Relaxed point defects in HfInPt2 (Fm-3m)

Each is one defect in a periodic cell, named by the atoms that it adds and removes. Nearby atoms may have rearranged, and its site needn't be the most stable one. Unless it was free, the lattice is the bulk crystal's, which may come from another functional.

One interstitial H atom (HHf8In8Pt16), relaxed in PBEsol with the lattice free:
33
Lattice="-0.0059 -6.2164 -6.7259 -6.7258 -6.2165 -0.0059 -0.0056 6.2169 -6.7255" pbc="T T T"
Hf -6.601 -6.199 -13.299
Pt -1.889 -1.419 -11.935
Pt -4.919 -4.411 -11.617
In -0.014 0.018 -10.255
Hf -3.386 -6.199 -10.083
In -3.27 -3.052 -9.967
Hf -3.19 0.018 -9.888
Pt -5.263 -7.843 -8.594
Pt -5.263 -4.554 -8.594
Pt -5.238 -1.419 -8.587
Pt -1.554 -4.751 -8.252
H -1.589 0.018 -8.286
Pt -1.549 -1.797 -8.247
Pt -1.549 1.833 -8.246
In -3.611 -6.199 -6.964
Hf -3.532 -9.241 -6.861
Hf -3.532 -3.157 -6.861
Hf -6.709 -6.199 -6.687
In -3.558 0.018 -6.711
In -6.621 -9.354 -6.599
In -6.621 -3.044 -6.599
Pt -1.884 -4.762 -5.21
Pt -1.89 -1.627 -5.235
Pt -1.89 1.662 -5.235
Pt -4.898 -7.628 -4.876
Pt -4.898 -4.769 -4.876
Pt -4.913 -1.77 -4.891
In -0.261 0.018 -3.583
Hf -0.158 -3.024 -3.504
Hf -0.157 3.059 -3.504
In -3.264 -3.129 -3.242
Pt -5.232 -4.762 -1.862
Pt -1.548 -1.431 -1.526
